Relaxed structures from a DFT study of CCHCH(O)CHCC adsorbed on Ru(10-11)

They can include metastable forms and reference structures, such as a clean host or a free molecule. Learned potentials proposed many of the starting structures, and made any amorphous part.

A slab (C6H3ORu56), relaxed in rev-vdW-DF2 with the first 28 atoms held:
66
Lattice="9.7555 0 0 -4.8777 9.4871 0 0 0 22.5" pbc="T T F"
Ru 3.493 0 6
Ru 8.371 1.355 6
Ru 3.493 2.711 6
Ru -1.385 4.066 6
Ru 3.493 5.421 6
Ru -1.385 6.777 6
Ru 3.493 8.132 6
Ru 0.866 0 6.343
Ru 5.743 1.355 6.343
Ru 0.866 2.711 6.343
Ru 5.744 4.066 6.343
Ru 0.866 5.421 6.343
Ru 5.744 6.777 6.343
Ru 0.866 8.132 6.343
Ru 7.241 0 8.058
Ru 2.363 1.355 8.058
Ru 7.241 2.711 8.058
Ru 2.363 4.066 8.058
Ru -2.515 5.421 8.058
Ru 2.363 6.777 8.058
Ru -2.515 8.132 8.058
Ru 4.614 0 8.401
Ru -0.264 1.355 8.401
Ru 4.614 2.711 8.401
Ru -0.264 4.066 8.401
Ru 4.614 5.421 8.401
Ru -0.264 6.777 8.401
Ru 4.614 8.132 8.401
Ru 6.095 1.361 10.111
Ru 1.224 2.732 10.149
Ru 6.106 4.061 10.091
Ru 1.229 5.447 10.12
Ru 1.212 8.132 10.144
Ru -3.663 9.479 10.14
Ru 6.106 6.777 10.164
Ru 8.35 2.724 10.45
Ru 3.454 1.36 10.455
Ru 3.468 4.085 10.478
Ru -1.403 5.408 10.499
Ru 3.46 6.8 10.495
Ru -1.421 8.134 10.469
Ru 3.477 9.483 10.492
Ru 0.134 1.387 12.149
Ru 5.018 2.72 12.102
Ru 0.166 6.796 12.137
Ru 0.082 9.484 12.116
Ru 0.115 4.053 12.191
Ru 5.046 5.382 12.186
Ru 5.014 8.174 12.284
Ru 2.389 0.008 12.43
Ru 2.402 2.712 12.423
Ru -2.463 6.79 12.44
Ru 7.173 1.428 12.462
Ru 7.254 4.074 12.486
Ru 2.369 5.356 12.494
Ru 2.298 8.191 12.683
C -1.086 2.639 13.353
C 3.859 6.37 13.435
C 3.813 7.63 13.963
O 7.396 0.308 14.104
C -0.398 1.752 14.258
C 4.597 8.682 14.483
C 8.688 0.471 14.752
H 0.408 2.129 14.901
H -4.302 8.468 15.133
H 8.475 0.547 15.84

A slab (C6H3ORu56), relaxed in rev-vdW-DF2 with the first 28 atoms held:
66
Lattice="9.7555 0 0 -4.8777 9.4871 0 0 0 22.5" pbc="T T F"
Ru 3.493 0 6
Ru 8.371 1.355 6
Ru 3.493 2.711 6
Ru -1.385 4.066 6
Ru 3.493 5.421 6
Ru -1.385 6.777 6
Ru 3.493 8.132 6
Ru 0.866 0 6.343
Ru 5.743 1.355 6.343
Ru 0.866 2.711 6.343
Ru 5.744 4.066 6.343
Ru 0.866 5.421 6.343
Ru 5.744 6.777 6.343
Ru 0.866 8.132 6.343
Ru 7.241 0 8.058
Ru 2.363 1.355 8.058
Ru 7.241 2.711 8.058
Ru 2.363 4.066 8.058
Ru -2.515 5.421 8.058
Ru 2.363 6.777 8.058
Ru -2.515 8.132 8.058
Ru 4.614 0 8.401
Ru -0.264 1.355 8.401
Ru 4.614 2.711 8.401
Ru -0.264 4.066 8.401
Ru 4.614 5.421 8.401
Ru -0.264 6.777 8.401
Ru 4.614 8.132 8.401
Ru 1.211 0.001 10.137
Ru 1.213 2.723 10.117
Ru 1.221 5.423 10.134
Ru 6.102 6.779 10.114
Ru 1.234 8.128 10.142
Ru 6.108 1.37 10.154
Ru 6.082 4.067 10.155
Ru 8.327 0.017 10.458
Ru 3.478 1.359 10.474
Ru 8.343 2.707 10.508
Ru 3.462 4.08 10.494
Ru -1.398 5.437 10.507
Ru 3.492 6.775 10.467
Ru -1.381 8.121 10.459
Ru 0.106 4.049 12.136
Ru 5.02 5.443 12.142
Ru 4.987 0.018 12.163
Ru 0.14 1.357 12.205
Ru 4.982 2.732 12.154
Ru 0.121 6.776 12.23
Ru 4.995 8.155 12.179
Ru 2.364 0.035 12.433
Ru 2.321 2.701 12.407
Ru 7.198 4.074 12.424
Ru 2.363 5.353 12.424
Ru 7.232 1.405 12.496
Ru -2.546 6.788 12.478
Ru 2.378 8.032 12.498
C -1.15 8.173 13.292
C 8.814 0.082 13.363
O 1.273 7.131 13.979
C 2.851 9.251 14.128
C -0.345 8.887 14.245
H 4.09 0.2 14.853
C 0.829 8.18 14.918
C 2.006 9.072 15.181
H 0.487 7.671 15.84
H 7.061 0.012 16.171

A slab (C6H3ORu56), relaxed in rev-vdW-DF2 with the first 28 atoms held:
66
Lattice="9.7555 0 0 -4.8777 9.4871 0 0 0 22.5" pbc="T T F"
Ru 3.493 0 6
Ru 8.371 1.355 6
Ru 3.493 2.711 6
Ru -1.385 4.066 6
Ru 3.493 5.421 6
Ru -1.385 6.777 6
Ru 3.493 8.132 6
Ru 0.866 0 6.343
Ru 5.743 1.355 6.343
Ru 0.866 2.711 6.343
Ru 5.744 4.066 6.343
Ru 0.866 5.421 6.343
Ru 5.744 6.777 6.343
Ru 0.866 8.132 6.343
Ru 7.241 0 8.058
Ru 2.363 1.355 8.058
Ru 7.241 2.711 8.058
Ru 2.363 4.066 8.058
Ru -2.515 5.421 8.058
Ru 2.363 6.777 8.058
Ru -2.515 8.132 8.058
Ru 4.614 0 8.401
Ru -0.264 1.355 8.401
Ru 4.614 2.711 8.401
Ru -0.264 4.066 8.401
Ru 4.614 5.421 8.401
Ru -0.264 6.777 8.401
Ru 4.614 8.132 8.401
Ru 1.192 0.015 10.101
Ru 6.109 1.358 10.129
Ru 1.213 2.716 10.141
Ru 6.117 4.098 10.141
Ru 1.22 5.417 10.127
Ru 6.097 6.789 10.117
Ru 1.226 8.126 10.155
Ru 8.336 0.006 10.475
Ru 3.471 1.344 10.502
Ru 8.337 2.71 10.487
Ru 3.462 4.07 10.458
Ru -1.4 5.442 10.494
Ru 3.461 6.77 10.488
Ru -1.401 8.158 10.467
Ru 0.13 1.353 12.134
Ru 5.022 2.75 12.118
Ru 0.163 4.051 12.143
Ru 5.025 8.149 12.115
Ru 4.992 5.445 12.194
Ru 0.109 6.799 12.218
Ru 0.146 9.485 12.169
Ru 7.279 4.086 12.432
Ru 2.407 8.116 12.43
Ru 7.231 1.371 12.469
Ru 2.336 5.491 12.495
Ru -2.522 6.725 12.466
Ru -2.55 9.472 12.512
Ru 2.385 2.649 12.572
C 3.733 4.251 13.361
C -1.174 8.074 13.353
C 4.06 3.027 13.921
O 5.447 0.523 14.073
C -1.555 8.96 14.412
C 3.492 1.973 14.632
C 4.243 0.632 14.813
H -2.3 8.65 15.158
H 2.738 2.175 15.404
H 4.513 0.56 15.889

A slab (C6H3ORu56), relaxed in rev-vdW-DF2 with the first 28 atoms held:
66
Lattice="9.7555 0 0 -4.8777 9.4871 0 0 0 22.5" pbc="T T F"
Ru 3.493 0 6
Ru 8.371 1.355 6
Ru 3.493 2.711 6
Ru -1.385 4.066 6
Ru 3.493 5.421 6
Ru -1.385 6.777 6
Ru 3.493 8.132 6
Ru 0.866 0 6.343
Ru 5.743 1.355 6.343
Ru 0.866 2.711 6.343
Ru 5.744 4.066 6.343
Ru 0.866 5.421 6.343
Ru 5.744 6.777 6.343
Ru 0.866 8.132 6.343
Ru 7.241 0 8.058
Ru 2.363 1.355 8.058
Ru 7.241 2.711 8.058
Ru 2.363 4.066 8.058
Ru -2.515 5.421 8.058
Ru 2.363 6.777 8.058
Ru -2.515 8.132 8.058
Ru 4.614 0 8.401
Ru -0.264 1.355 8.401
Ru 4.614 2.711 8.401
Ru -0.264 4.066 8.401
Ru 4.614 5.421 8.401
Ru -0.264 6.777 8.401
Ru 4.614 8.132 8.401
Ru 6.096 1.367 10.127
Ru 6.077 4.082 10.083
Ru 6.112 6.764 10.134
Ru -3.635 9.478 10.117
Ru 1.226 2.714 10.165
Ru 1.21 5.425 10.193
Ru 1.236 8.154 10.158
Ru 8.382 0.046 10.431
Ru 3.469 1.362 10.475
Ru 8.336 2.732 10.479
Ru 3.46 4.074 10.468
Ru -1.405 5.417 10.523
Ru 3.466 6.784 10.481
Ru -1.402 8.121 10.479
Ru 4.989 0.04 12.13
Ru 5.022 2.719 12.117
Ru 5.035 5.413 12.134
Ru 5.062 8.12 12.122
Ru 0.139 1.333 12.202
Ru 0.17 6.823 12.216
Ru 0.165 4.062 12.265
Ru 2.341 0.024 12.417
Ru 2.412 2.691 12.433
Ru 7.231 1.26 12.459
Ru 7.159 4.074 12.519
Ru 2.433 5.391 12.53
Ru -2.537 6.756 12.532
Ru 2.417 8.191 12.47
C -1.173 2.416 13.345
C 1.6 6.939 13.72
C -1.188 3.679 13.927
O -0.957 6.655 13.95
C -0.121 4.393 14.492
C -0.218 5.85 14.888
C 1.204 6.381 14.899
H 0.622 3.825 15.066
H 1.817 6.342 15.805
H -0.704 5.951 15.879

A slab (C6H3ORu56), relaxed in rev-vdW-DF2 with the first 28 atoms held:
66
Lattice="9.7555 0 0 -4.8777 9.4871 0 0 0 22.5" pbc="T T F"
Ru 3.493 0 6
Ru 8.371 1.355 6
Ru 3.493 2.711 6
Ru -1.385 4.066 6
Ru 3.493 5.421 6
Ru -1.385 6.777 6
Ru 3.493 8.132 6
Ru 0.866 0 6.343
Ru 5.743 1.355 6.343
Ru 0.866 2.711 6.343
Ru 5.744 4.066 6.343
Ru 0.866 5.421 6.343
Ru 5.744 6.777 6.343
Ru 0.866 8.132 6.343
Ru 7.241 0 8.058
Ru 2.363 1.355 8.058
Ru 7.241 2.711 8.058
Ru 2.363 4.066 8.058
Ru -2.515 5.421 8.058
Ru 2.363 6.777 8.058
Ru -2.515 8.132 8.058
Ru 4.614 0 8.401
Ru -0.264 1.355 8.401
Ru 4.614 2.711 8.401
Ru -0.264 4.066 8.401
Ru 4.614 5.421 8.401
Ru -0.264 6.777 8.401
Ru 4.614 8.132 8.401
Ru 1.215 0.017 10.118
Ru 6.116 4.051 10.088
Ru 6.094 6.777 10.143
Ru 1.232 8.15 10.143
Ru 6.084 1.357 10.154
Ru 1.218 2.723 10.156
Ru 1.243 5.417 10.162
Ru -1.38 5.424 10.45
Ru 8.344 0.001 10.519
Ru 3.457 1.376 10.481
Ru 8.355 2.715 10.503
Ru 3.486 4.068 10.472
Ru 3.454 6.792 10.466
Ru -1.41 8.137 10.464
Ru 4.982 0.047 12.122
Ru 5.008 2.717 12.135
Ru 5.047 5.414 12.148
Ru 0.1 6.809 12.095
Ru 0.123 1.359 12.158
Ru 0.133 4.104 12.244
Ru 4.986 8.137 12.212
Ru 2.312 0.002 12.404
Ru 7.21 1.371 12.437
Ru 2.359 2.678 12.438
Ru 7.217 4.031 12.458
Ru 2.432 5.346 12.493
Ru -2.483 6.822 12.475
Ru 2.256 8.157 12.676
C -1.208 5.391 13.318
C 4.252 6.71 13.419
C 3.013 6.757 14.01
O 0.539 7.436 13.973
C -0.256 5.144 14.338
C 2.14 5.813 14.619
C 0.711 6.253 14.789
H -0.4 4.328 15.058
H 2.54 5.042 15.287
H 0.484 6.545 15.836
